Relaxed structures from a DFT study of the etch step *AlF + *NH + HF(g) + HF(g) → *AlF-F + *NH-H + HF(g) (HF splitting its H-F bond over AlF and NH, with a second HF as the proton's relay) on AlN(10-10), with one F on each top Al and one H on each top N

They can include metastable forms, forms that only their symmetry keeps from distorting, and reference structures, such as a clean host or a free molecule. Many lattices were held, and may come from another functional. Learned potentials proposed many of the starting structures, and made any amorphous part.

A slab (48 Al, 14 F, 14 H and 48 N atoms), relaxed in r2SCAN+rVV10 with the first 60 atoms held:
124
Lattice="10.556 0 0 -4.6852 8.7729 0 0 0 27.5" pbc="T T F"
F 1.662 0.183 6
F 4.399 1.645 6
F 7.137 3.107 6
F -0.681 4.57 6
F 2.057 6.031 6
F 4.794 7.494 6
H 8.136 1.237 6.637
H 0.318 2.699 6.636
H 3.056 4.161 6.636
H 5.794 5.623 6.637
H -2.025 7.085 6.637
H 0.713 8.548 6.637
Al 1.38 0.71 7.552
N 8.307 0.917 7.597
Al 4.118 2.172 7.552
N 0.489 2.379 7.597
Al 6.856 3.635 7.552
N 3.227 3.841 7.597
Al -0.963 5.097 7.552
N 5.964 5.304 7.597
Al 1.775 6.559 7.552
N -1.854 6.766 7.597
Al 4.513 8.021 7.552
N 0.884 8.228 7.597
Al 6.636 0.751 8.45
N 3.015 0.944 8.467
Al -1.182 2.213 8.45
N 5.753 2.406 8.467
Al 1.556 3.675 8.45
N -2.065 3.868 8.467
Al 4.294 5.137 8.45
N 0.672 5.33 8.467
Al -3.524 6.599 8.45
N 3.41 6.792 8.467
Al -0.787 8.061 8.45
N -4.408 8.254 8.467
N 6.924 0.213 10.236
N -0.894 1.675 10.236
N 1.843 3.137 10.236
N 4.581 4.599 10.236
N -3.237 6.062 10.236
N -0.499 7.524 10.236
Al 0 0 10.25
Al 2.738 1.462 10.25
Al 5.476 2.924 10.25
Al -2.342 4.386 10.25
Al 0.395 5.848 10.25
Al 3.133 7.311 10.25
Al 5.278 0.001 11.14
Al 8.015 1.463 11.14
Al 0.197 2.925 11.14
Al 2.935 4.387 11.14
Al 5.673 5.849 11.14
Al -2.145 7.311 11.14
N 1.646 0.213 11.15
N 4.383 1.675 11.15
N 7.121 3.137 11.151
N -0.697 4.6 11.15
N 2.041 6.062 11.15
N 4.779 7.524 11.15
Al 1.369 0.733 12.938
N 8.293 0.945 12.928
Al 4.107 2.194 12.939
N 0.475 2.406 12.927
Al 6.844 3.657 12.94
N 3.212 3.868 12.928
Al -0.974 5.119 12.94
N 5.949 5.33 12.928
Al 1.764 6.581 12.94
N -1.868 6.793 12.929
Al 4.501 8.043 12.938
N 0.87 8.255 12.929
Al 6.648 0.733 13.827
N 3.016 0.942 13.838
Al -1.172 2.196 13.824
N 5.753 2.407 13.84
Al 1.566 3.657 13.823
N -2.066 3.869 13.843
Al 4.303 5.12 13.827
N 0.672 5.33 13.839
Al -3.515 6.58 13.825
N 3.411 6.795 13.841
Al -0.774 8.04 13.828
N -4.409 8.255 13.839
Al 10.544 0.019 15.62
N 6.928 0.217 15.609
Al 2.73 1.482 15.619
N -0.891 1.677 15.609
Al 5.464 2.946 15.623
N 1.84 3.133 15.607
Al -2.356 4.409 15.63
N 4.578 4.598 15.609
Al 0.391 5.866 15.628
N 7.315 6.061 15.606
Al 3.122 7.332 15.628
N -0.496 7.521 15.613
N 1.661 0.187 16.466
Al 8.025 1.446 16.521
N 4.397 1.649 16.467
Al 0.205 2.914 16.499
N 7.133 3.112 16.477
Al 2.941 4.371 16.52
N -0.685 4.571 16.474
Al 5.681 5.83 16.52
N 2.063 6.038 16.465
Al -2.134 7.288 16.518
N 4.795 7.501 16.476
Al 0.606 8.755 16.522
H 1.504 0.476 17.437
H 4.23 1.966 17.43
H 6.961 3.433 17.439
H -0.792 4.901 17.444
H 1.861 6.296 17.443
H 4.622 7.817 17.439
F 8.355 0.95 18.076
F 0.484 2.362 18.08
F 3.183 3.789 18.065
F 5.936 5.29 18.073
F -1.904 6.792 18.085
F 0.898 8.293 18.088
F 0.73 5.403 18.91
H 0.881 2.847 19.533
H 0.934 4.741 19.566
F 1.066 3.369 20.303

A slab (48 Al, 14 F, 14 H and 48 N atoms), relaxed in r2SCAN+rVV10 with the first 60 atoms held:
124
Lattice="10.556 0 0 -4.6852 8.7729 0 0 0 27.5" pbc="T T F"
F 1.662 0.183 6
F 4.399 1.645 6
F 7.137 3.107 6
F -0.681 4.57 6
F 2.057 6.031 6
F 4.794 7.494 6
H 8.136 1.237 6.637
H 0.318 2.699 6.636
H 3.056 4.161 6.636
H 5.794 5.623 6.637
H -2.025 7.085 6.637
H 0.713 8.548 6.637
Al 1.38 0.71 7.552
N 8.307 0.917 7.597
Al 4.118 2.172 7.552
N 0.489 2.379 7.597
Al 6.856 3.635 7.552
N 3.227 3.841 7.597
Al -0.963 5.097 7.552
N 5.964 5.304 7.597
Al 1.775 6.559 7.552
N -1.854 6.766 7.597
Al 4.513 8.021 7.552
N 0.884 8.228 7.597
Al 6.636 0.751 8.45
N 3.015 0.944 8.467
Al -1.182 2.213 8.45
N 5.753 2.406 8.467
Al 1.556 3.675 8.45
N -2.065 3.868 8.467
Al 4.294 5.137 8.45
N 0.672 5.33 8.467
Al -3.524 6.599 8.45
N 3.41 6.792 8.467
Al -0.787 8.061 8.45
N -4.408 8.254 8.467
N 6.924 0.213 10.236
N -0.894 1.675 10.236
N 1.843 3.137 10.236
N 4.581 4.599 10.236
N -3.237 6.062 10.236
N -0.499 7.524 10.236
Al 0 0 10.25
Al 2.738 1.462 10.25
Al 5.476 2.924 10.25
Al -2.342 4.386 10.25
Al 0.395 5.848 10.25
Al 3.133 7.311 10.25
Al 5.278 0.001 11.14
Al 8.015 1.463 11.14
Al 0.197 2.925 11.14
Al 2.935 4.387 11.14
Al 5.673 5.849 11.14
Al -2.145 7.311 11.14
N 1.646 0.213 11.15
N 4.383 1.675 11.15
N 7.121 3.137 11.151
N -0.697 4.6 11.15
N 2.041 6.062 11.15
N 4.779 7.524 11.15
Al 1.373 0.729 12.938
N 8.293 0.942 12.928
Al 4.109 2.202 12.936
N 0.483 2.407 12.925
Al 6.838 3.658 12.934
N 3.219 3.879 12.932
Al -0.983 5.125 12.932
N 5.955 5.333 12.928
Al 1.763 6.584 12.938
N -1.872 6.792 12.926
Al 4.5 8.037 12.94
N 0.86 8.25 12.929
Al 6.638 0.734 13.822
N 3.019 0.95 13.833
Al -1.162 2.188 13.815
N 5.749 2.415 13.841
Al 1.577 3.655 13.818
N -2.055 3.86 13.828
Al -3.511 6.574 13.845
N 3.403 6.788 13.836
Al -0.792 8.038 13.842
N -4.407 8.252 13.839
Al 4.321 5.126 13.857
N 0.658 5.322 13.86
Al -0.002 0.01 15.619
N 6.919 0.193 15.588
Al 2.757 1.489 15.612
N -0.871 1.689 15.601
Al 5.461 2.981 15.63
N 1.87 3.157 15.598
Al 8.15 4.39 15.581
N 4.608 4.649 15.643
Al 0.407 5.923 15.604
N -3.215 6.033 15.605
Al 3.121 7.318 15.619
N -0.54 7.514 15.624
N 7.154 3.065 16.426
N 1.671 0.246 16.469
Al 8.032 1.409 16.49
N 4.411 1.662 16.471
Al 0.297 2.834 16.508
Al 2.98 4.382 16.533
N 2.035 6.029 16.491
N 4.761 7.52 16.475
Al 0.595 8.752 16.512
N -0.765 4.524 16.659
Al 5.775 5.915 16.723
Al -2.257 7.274 16.715
H -0.785 5.429 17.284
H 1.447 0.557 17.423
H 4.237 1.97 17.436
H 7.017 3.333 17.406
H 1.875 6.371 17.447
H 4.606 7.908 17.415
H -1.141 4.061 17.521
F -3.661 6.949 17.876
F -1.227 6.649 17.968
F 8.348 0.938 18.054
F 0.451 2.403 18.102
F 3.096 3.8 18.087
F 5.694 4.863 18.088
F 0.977 8.309 18.07
F 7.978 4.295 18.945
H 7.114 4.691 18.873

A slab (48 Al, 14 F, 14 H and 48 N atoms), relaxed in r2SCAN+rVV10 with the first 60 atoms held:
124
Lattice="10.556 0 0 -4.6852 8.7729 0 0 0 27.5" pbc="T T F"
F 1.662 0.183 6
F 4.399 1.645 6
F 7.137 3.107 6
F -0.681 4.57 6
F 2.057 6.031 6
F 4.794 7.494 6
H 8.136 1.237 6.637
H 0.318 2.699 6.636
H 3.056 4.161 6.636
H 5.794 5.623 6.637
H -2.025 7.085 6.637
H 0.713 8.548 6.637
Al 1.38 0.71 7.552
N 8.307 0.917 7.597
Al 4.118 2.172 7.552
N 0.489 2.379 7.597
Al 6.856 3.635 7.552
N 3.227 3.841 7.597
Al -0.963 5.097 7.552
N 5.964 5.304 7.597
Al 1.775 6.559 7.552
N -1.854 6.766 7.597
Al 4.513 8.021 7.552
N 0.884 8.228 7.597
Al 6.636 0.751 8.45
N 3.015 0.944 8.467
Al -1.182 2.213 8.45
N 5.753 2.406 8.467
Al 1.556 3.675 8.45
N -2.065 3.868 8.467
Al 4.294 5.137 8.45
N 0.672 5.33 8.467
Al -3.524 6.599 8.45
N 3.41 6.792 8.467
Al -0.787 8.061 8.45
N -4.408 8.254 8.467
N 6.924 0.213 10.236
N -0.894 1.675 10.236
N 1.843 3.137 10.236
N 4.581 4.599 10.236
N -3.237 6.062 10.236
N -0.499 7.524 10.236
Al 0 0 10.25
Al 2.738 1.462 10.25
Al 5.476 2.924 10.25
Al -2.342 4.386 10.25
Al 0.395 5.848 10.25
Al 3.133 7.311 10.25
Al 5.278 0.001 11.14
Al 8.015 1.463 11.14
Al 0.197 2.925 11.14
Al 2.935 4.387 11.14
Al 5.673 5.849 11.14
Al -2.145 7.311 11.14
N 1.646 0.213 11.15
N 4.383 1.675 11.15
N 7.121 3.137 11.151
N -0.697 4.6 11.15
N 2.041 6.062 11.15
N 4.779 7.524 11.15
Al 1.369 0.732 12.939
N 8.293 0.945 12.931
Al 4.108 2.196 12.938
N 0.476 2.406 12.929
Al 6.844 3.655 12.94
N 3.213 3.869 12.928
Al -0.975 5.119 12.938
N 5.95 5.329 12.927
Al 1.765 6.581 12.939
N -1.868 6.793 12.928
Al 4.499 8.043 12.937
N 0.871 8.255 12.929
Al 6.646 0.734 13.829
N 3.017 0.946 13.835
Al -1.168 2.192 13.83
N 5.752 2.408 13.843
Al 1.569 3.655 13.825
N -2.063 3.866 13.839
Al 4.305 5.12 13.827
N 0.672 5.329 13.838
Al 7.038 6.582 13.821
N 3.41 6.794 13.841
Al -0.776 8.045 13.824
N 6.144 8.256 13.835
Al 10.543 0.014 15.623
N 6.924 0.216 15.611
Al 2.735 1.481 15.622
N -0.888 1.678 15.62
Al 5.464 2.943 15.631
N 1.848 3.139 15.611
Al 8.199 4.405 15.619
N 4.582 4.599 15.61
Al 0.386 5.871 15.618
N 7.318 6.057 15.601
Al 3.123 7.335 15.627
N -0.5 7.52 15.609
N 1.66 0.186 16.435
Al 8.025 1.444 16.526
N 4.401 1.649 16.476
Al 0.214 2.914 16.515
N 7.138 3.11 16.471
Al 2.946 4.379 16.515
N -0.686 4.579 16.473
Al 5.684 5.83 16.522
N 2.051 6.041 16.465
Al -2.143 7.299 16.491
N 4.79 7.493 16.473
Al 0.601 8.755 16.523
H 1.53 0.426 17.427
H 4.194 1.915 17.45
H 6.963 3.434 17.431
H -0.847 4.881 17.441
H 1.885 6.357 17.429
H 4.672 7.808 17.446
F 8.314 0.949 18.086
F 0.518 2.514 18.119
F 3.18 3.921 18.097
F 6.005 5.255 18.055
F -1.95 6.802 18.091
F 0.873 8.195 18.066
F 2.672 1.319 18.924
H 1.973 1.948 18.911
H -3.363 7.412 19.01
F -4.125 7.958 18.967

A slab (48 Al, 14 F, 14 H and 48 N atoms), relaxed in r2SCAN+rVV10 with the first 60 atoms held:
124
Lattice="10.556 0 0 -4.6852 8.7729 0 0 0 27.5" pbc="T T F"
F 1.662 0.183 6
F 4.399 1.645 6
F 7.137 3.107 6
F -0.681 4.57 6
F 2.057 6.031 6
F 4.794 7.494 6
H 8.136 1.237 6.637
H 0.318 2.699 6.636
H 3.056 4.161 6.636
H 5.794 5.623 6.637
H -2.025 7.085 6.637
H 0.713 8.548 6.637
Al 1.38 0.71 7.552
N 8.307 0.917 7.597
Al 4.118 2.172 7.552
N 0.489 2.379 7.597
Al 6.856 3.635 7.552
N 3.227 3.841 7.597
Al -0.963 5.097 7.552
N 5.964 5.304 7.597
Al 1.775 6.559 7.552
N -1.854 6.766 7.597
Al 4.513 8.021 7.552
N 0.884 8.228 7.597
Al 6.636 0.751 8.45
N 3.015 0.944 8.467
Al -1.182 2.213 8.45
N 5.753 2.406 8.467
Al 1.556 3.675 8.45
N -2.065 3.868 8.467
Al 4.294 5.137 8.45
N 0.672 5.33 8.467
Al -3.524 6.599 8.45
N 3.41 6.792 8.467
Al -0.787 8.061 8.45
N -4.408 8.254 8.467
N 6.924 0.213 10.236
N -0.894 1.675 10.236
N 1.843 3.137 10.236
N 4.581 4.599 10.236
N -3.237 6.062 10.236
N -0.499 7.524 10.236
Al 0 0 10.25
Al 2.738 1.462 10.25
Al 5.476 2.924 10.25
Al -2.342 4.386 10.25
Al 0.395 5.848 10.25
Al 3.133 7.311 10.25
Al 5.278 0.001 11.14
Al 8.015 1.463 11.14
Al 0.197 2.925 11.14
Al 2.935 4.387 11.14
Al 5.673 5.849 11.14
Al -2.145 7.311 11.14
N 1.646 0.213 11.15
N 4.383 1.675 11.15
N 7.121 3.137 11.151
N -0.697 4.6 11.15
N 2.041 6.062 11.15
N 4.779 7.524 11.15
Al 1.37 0.733 12.94
N 8.293 0.944 12.929
Al 4.106 2.195 12.939
N 0.475 2.406 12.929
Al 6.844 3.656 12.938
N 3.212 3.869 12.928
Al -0.973 5.119 12.938
N 5.95 5.33 12.928
Al 1.764 6.581 12.94
N -1.867 6.793 12.928
Al 4.501 8.043 12.939
N 0.871 8.255 12.928
Al 6.647 0.731 13.826
N 3.015 0.946 13.842
Al -1.169 2.191 13.826
N 5.753 2.405 13.839
Al 1.567 3.655 13.828
N -2.064 3.866 13.836
Al 4.302 5.121 13.824
N 0.674 5.33 13.839
Al -3.515 6.583 13.824
N 3.409 6.796 13.843
Al -0.776 8.045 13.826
N -4.409 8.256 13.838
Al -0.002 0.011 15.628
N 6.93 0.215 15.614
Al 2.728 1.48 15.631
N 9.66 1.667 15.615
Al 5.46 2.949 15.619
N 1.841 3.134 15.613
Al -2.352 4.414 15.615
N 4.576 4.6 15.604
Al 0.385 5.87 15.622
N -3.236 6.064 15.604
Al 3.125 7.329 15.632
N -0.493 7.527 15.605
N 1.669 0.184 16.467
Al 8.018 1.46 16.499
N 4.402 1.651 16.477
Al 0.206 2.907 16.521
N 7.133 3.12 16.46
Al 2.944 4.367 16.521
N -0.683 4.573 16.463
Al 5.687 5.826 16.518
N 2.053 6.034 16.478
Al -2.131 7.291 16.521
N 4.793 7.492 16.473
Al 0.603 8.755 16.521
H 1.463 0.431 17.447
H 4.229 1.973 17.438
H 6.956 3.45 17.418
H -0.857 4.899 17.423
H 1.88 6.351 17.44
H 4.719 7.779 17.457
F 8.222 1.035 18.122
F 0.405 2.409 18.096
F 3.214 3.833 18.074
F 5.966 5.248 18.053
F -1.799 6.732 18.052
F 0.917 8.247 18.075
F -4.358 8.317 18.9
H 10.467 0.112 19.546
H 8.895 1.162 19.546
F 9.452 1.014 20.3

A slab (48 Al, 14 F, 14 H and 48 N atoms), relaxed in r2SCAN+rVV10 with the first 60 atoms held:
124
Lattice="10.556 0 0 -4.6852 8.7729 0 0 0 27.5" pbc="T T F"
F 1.662 0.183 6
F 4.399 1.645 6
F 7.137 3.107 6
F -0.681 4.57 6
F 2.057 6.031 6
F 4.794 7.494 6
H 8.136 1.237 6.637
H 0.318 2.699 6.636
H 3.056 4.161 6.636
H 5.794 5.623 6.637
H -2.025 7.085 6.637
H 0.713 8.548 6.637
Al 1.38 0.71 7.552
N 8.307 0.917 7.597
Al 4.118 2.172 7.552
N 0.489 2.379 7.597
Al 6.856 3.635 7.552
N 3.227 3.841 7.597
Al -0.963 5.097 7.552
N 5.964 5.304 7.597
Al 1.775 6.559 7.552
N -1.854 6.766 7.597
Al 4.513 8.021 7.552
N 0.884 8.228 7.597
Al 6.636 0.751 8.45
N 3.015 0.944 8.467
Al -1.182 2.213 8.45
N 5.753 2.406 8.467
Al 1.556 3.675 8.45
N -2.065 3.868 8.467
Al 4.294 5.137 8.45
N 0.672 5.33 8.467
Al -3.524 6.599 8.45
N 3.41 6.792 8.467
Al -0.787 8.061 8.45
N -4.408 8.254 8.467
N 6.924 0.213 10.236
N -0.894 1.675 10.236
N 1.843 3.137 10.236
N 4.581 4.599 10.236
N -3.237 6.062 10.236
N -0.499 7.524 10.236
Al 0 0 10.25
Al 2.738 1.462 10.25
Al 5.476 2.924 10.25
Al -2.342 4.386 10.25
Al 0.395 5.848 10.25
Al 3.133 7.311 10.25
Al 5.278 0.001 11.14
Al 8.015 1.463 11.14
Al 0.197 2.925 11.14
Al 2.935 4.387 11.14
Al 5.673 5.849 11.14
Al -2.145 7.311 11.14
N 1.646 0.213 11.15
N 4.383 1.675 11.15
N 7.121 3.137 11.151
N -0.697 4.6 11.15
N 2.041 6.062 11.15
N 4.779 7.524 11.15
Al 1.369 0.732 12.938
N 8.292 0.944 12.928
Al 4.106 2.195 12.94
N 0.476 2.406 12.928
Al 6.843 3.655 12.938
N 3.212 3.867 12.929
Al -0.973 5.12 12.938
N 5.949 5.329 12.927
Al 1.765 6.581 12.938
N -1.867 6.794 12.928
Al 4.5 8.042 12.937
N 0.871 8.255 12.928
Al 6.647 0.734 13.829
N 3.015 0.946 13.839
Al -1.172 2.193 13.822
N 5.753 2.408 13.843
Al 1.568 3.652 13.829
N -2.065 3.867 13.836
Al 4.305 5.118 13.827
N 0.674 5.328 13.838
Al 7.04 6.581 13.822
N 3.411 6.794 13.841
Al -0.776 8.046 13.826
N 6.145 8.256 13.836
Al 10.543 0.015 15.618
N 6.93 0.218 15.611
Al 2.735 1.473 15.63
N -0.89 1.676 15.607
Al 5.464 2.943 15.63
N 1.841 3.129 15.619
Al 8.196 4.41 15.615
N 4.579 4.596 15.609
Al 0.388 5.876 15.617
N 7.314 6.06 15.599
Al 3.122 7.331 15.626
N -0.496 7.527 15.609
N 1.655 0.177 16.455
Al 8.028 1.447 16.521
N 4.403 1.648 16.476
Al 0.197 2.922 16.498
N 7.138 3.113 16.475
Al 2.947 4.368 16.524
N -0.688 4.584 16.459
Al 5.682 5.828 16.518
N 2.056 6.033 16.467
Al -2.133 7.285 16.514
N 4.791 7.497 16.477
Al 0.605 8.756 16.532
H 1.545 0.44 17.44
H 4.202 1.927 17.446
H 6.967 3.438 17.436
H -0.863 4.905 17.42
H 1.883 6.361 17.426
H 4.634 7.812 17.444
F 8.378 0.964 18.079
F 0.375 2.509 18.126
F 3.186 3.86 18.088
F 5.961 5.29 18.068
F -1.869 6.721 18.058
F 0.964 8.193 18.056
F 3.142 0.822 18.953
H 0.366 1.294 19.127
H 2.349 0.623 19.419
F 0.659 0.467 19.496

A slab (48 Al, 14 F, 14 H and 48 N atoms), relaxed in r2SCAN+rVV10 with the first 60 atoms held:
124
Lattice="10.556 0 0 -4.6852 8.7729 0 0 0 27.5" pbc="T T F"
F 1.662 0.183 6
F 4.399 1.645 6
F 7.137 3.107 6
F -0.681 4.57 6
F 2.057 6.031 6
F 4.794 7.494 6
H 8.136 1.237 6.637
H 0.318 2.699 6.636
H 3.056 4.161 6.636
H 5.794 5.623 6.637
H -2.025 7.085 6.637
H 0.713 8.548 6.637
Al 1.38 0.71 7.552
N 8.307 0.917 7.597
Al 4.118 2.172 7.552
N 0.489 2.379 7.597
Al 6.856 3.635 7.552
N 3.227 3.841 7.597
Al -0.963 5.097 7.552
N 5.964 5.304 7.597
Al 1.775 6.559 7.552
N -1.854 6.766 7.597
Al 4.513 8.021 7.552
N 0.884 8.228 7.597
Al 6.636 0.751 8.45
N 3.015 0.944 8.467
Al -1.182 2.213 8.45
N 5.753 2.406 8.467
Al 1.556 3.675 8.45
N -2.065 3.868 8.467
Al 4.294 5.137 8.45
N 0.672 5.33 8.467
Al -3.524 6.599 8.45
N 3.41 6.792 8.467
Al -0.787 8.061 8.45
N -4.408 8.254 8.467
N 6.924 0.213 10.236
N -0.894 1.675 10.236
N 1.843 3.137 10.236
N 4.581 4.599 10.236
N -3.237 6.062 10.236
N -0.499 7.524 10.236
Al 0 0 10.25
Al 2.738 1.462 10.25
Al 5.476 2.924 10.25
Al -2.342 4.386 10.25
Al 0.395 5.848 10.25
Al 3.133 7.311 10.25
Al 5.278 0.001 11.14
Al 8.015 1.463 11.14
Al 0.197 2.925 11.14
Al 2.935 4.387 11.14
Al 5.673 5.849 11.14
Al -2.145 7.311 11.14
N 1.646 0.213 11.15
N 4.383 1.675 11.15
N 7.121 3.137 11.151
N -0.697 4.6 11.15
N 2.041 6.062 11.15
N 4.779 7.524 11.15
Al 1.368 0.733 12.938
N 8.292 0.944 12.929
Al 4.108 2.196 12.939
N 0.474 2.407 12.928
Al 6.843 3.656 12.94
N 3.214 3.869 12.927
Al -0.974 5.119 12.939
N 5.951 5.331 12.93
Al 1.765 6.582 12.937
N -1.868 6.792 12.928
Al 4.501 8.042 12.939
N 0.871 8.256 12.928
Al 6.646 0.733 13.83
N 3.016 0.943 13.837
Al 9.382 2.196 13.827
N 5.752 2.407 13.844
Al 1.568 3.658 13.822
N -2.068 3.87 13.839
Al 4.305 5.119 13.828
N 0.674 5.333 13.835
Al -3.512 6.578 13.828
N 3.409 6.793 13.842
Al -0.775 8.042 13.822
N -4.407 8.253 13.838
Al 10.538 0.023 15.617
N 6.918 0.211 15.612
Al 2.729 1.489 15.617
N 9.657 1.675 15.609
Al 5.467 2.945 15.632
N 1.849 3.141 15.6
Al 8.204 4.397 15.629
N 4.585 4.601 15.61
Al 0.391 5.866 15.619
N -3.229 6.061 15.619
Al 3.121 7.332 15.627
N -0.501 7.52 15.607
N -0.674 4.57 16.449
N 1.654 0.197 16.46
Al 8.025 1.444 16.532
N 4.395 1.647 16.475
Al 0.213 2.902 16.511
N 7.132 3.108 16.479
Al 2.948 4.368 16.52
Al 5.682 5.832 16.525
N 2.056 6.035 16.479
Al -2.141 7.311 16.498
N 4.794 7.497 16.467
Al 0.6 8.753 16.52
H 1.484 0.519 17.421
H 4.221 1.971 17.435
H 7.011 3.429 17.449
H -0.818 4.809 17.436
H 1.877 6.339 17.446
H 4.62 7.823 17.427
F 8.293 0.834 18.057
F 0.536 2.377 18.058
F 3.251 3.832 18.066
F 5.976 5.357 18.09
F -1.889 6.932 18.126
F 0.808 8.199 18.079
F 8.544 3.698 18.989
H -0.814 6.26 19.044
H -1.361 4.22 19.42
F -0.25 5.557 19.357

A slab (48 Al, 13 F, 13 H and 48 N atoms), relaxed in r2SCAN+rVV10 with the first 60 atoms held:
122
Lattice="10.556 0 0 -4.6852 8.7729 0 0 0 27.5" pbc="T T F"
F 1.662 0.183 6
F 4.399 1.645 6
F 7.137 3.107 6
F -0.681 4.57 6
F 2.057 6.031 6
F 4.794 7.494 6
H 8.136 1.237 6.637
H 0.318 2.699 6.636
H 3.056 4.161 6.636
H 5.794 5.623 6.637
H -2.025 7.085 6.637
H 0.713 8.548 6.637
Al 1.38 0.71 7.552
N 8.307 0.917 7.597
Al 4.118 2.172 7.552
N 0.489 2.379 7.597
Al 6.856 3.635 7.552
N 3.227 3.841 7.597
Al -0.963 5.097 7.552
N 5.964 5.304 7.597
Al 1.775 6.559 7.552
N -1.854 6.766 7.597
Al 4.513 8.021 7.552
N 0.884 8.228 7.597
Al 6.636 0.751 8.45
N 3.015 0.944 8.467
Al -1.182 2.213 8.45
N 5.753 2.406 8.467
Al 1.556 3.675 8.45
N -2.065 3.868 8.467
Al 4.294 5.137 8.45
N 0.672 5.33 8.467
Al -3.524 6.599 8.45
N 3.41 6.792 8.467
Al -0.787 8.061 8.45
N -4.408 8.254 8.467
N 6.924 0.213 10.236
N -0.894 1.675 10.236
N 1.843 3.137 10.236
N 4.581 4.599 10.236
N -3.237 6.062 10.236
N -0.499 7.524 10.236
Al 0 0 10.25
Al 2.738 1.462 10.25
Al 5.476 2.924 10.25
Al -2.342 4.386 10.25
Al 0.395 5.848 10.25
Al 3.133 7.311 10.25
Al 5.278 0.001 11.14
Al 8.015 1.463 11.14
Al 0.197 2.925 11.14
Al 2.935 4.387 11.14
Al 5.673 5.849 11.14
Al -2.145 7.311 11.14
N 1.646 0.213 11.15
N 4.383 1.675 11.15
N 7.121 3.137 11.151
N -0.697 4.6 11.15
N 2.041 6.062 11.15
N 4.779 7.524 11.15
Al 1.374 0.727 12.938
N 8.29 0.94 12.926
Al 4.113 2.201 12.937
N 0.481 2.406 12.926
Al 6.839 3.659 12.937
N 3.221 3.877 12.926
Al -0.982 5.125 12.937
N 5.954 5.332 12.926
Al 1.76 6.586 12.938
N -1.872 6.791 12.927
Al 4.5 8.036 12.938
N 0.858 8.253 12.933
Al 6.638 0.734 13.828
N 3.021 0.947 13.833
Al 9.386 2.188 13.805
N 5.753 2.415 13.846
Al 1.579 3.664 13.806
N -2.056 3.86 13.839
Al 7.046 6.568 13.847
N 3.402 6.792 13.832
Al -0.791 8.032 13.85
N -4.405 8.249 13.836
Al 4.319 5.128 13.851
N 0.661 5.329 13.86
Al 10.542 -0.001 15.611
N 6.917 0.199 15.599
Al 2.768 1.493 15.605
N -0.89 1.678 15.59
Al 5.465 2.989 15.636
N 1.876 3.157 15.581
Al 8.156 4.38 15.604
N 4.6 4.645 15.626
Al 0.41 5.909 15.623
N -3.214 6.029 15.607
Al 3.122 7.319 15.616
N -0.549 7.513 15.639
Al 0.304 2.799 16.443
N 1.655 0.271 16.468
Al 8.023 1.415 16.513
N 4.414 1.666 16.473
N 7.154 3.075 16.467
Al 2.986 4.385 16.529
N 2.049 6.034 16.492
N 4.758 7.515 16.469
Al 0.59 8.752 16.514
N -0.736 4.583 16.619
Al 5.775 5.905 16.739
Al -2.285 7.287 16.705
H -0.937 5.493 17.246
H 1.439 0.556 17.432
H 4.237 1.978 17.436
H 6.932 3.401 17.417
H 1.89 6.373 17.449
H 4.607 7.899 17.411
H -0.726 4.092 17.538
F -3.689 6.983 17.866
F 5.687 4.811 18.033
F -1.297 6.594 17.977
F 8.359 0.927 18.069
F 0.352 2.529 18.084
F 3.054 3.768 18.074
F 0.938 8.295 18.078
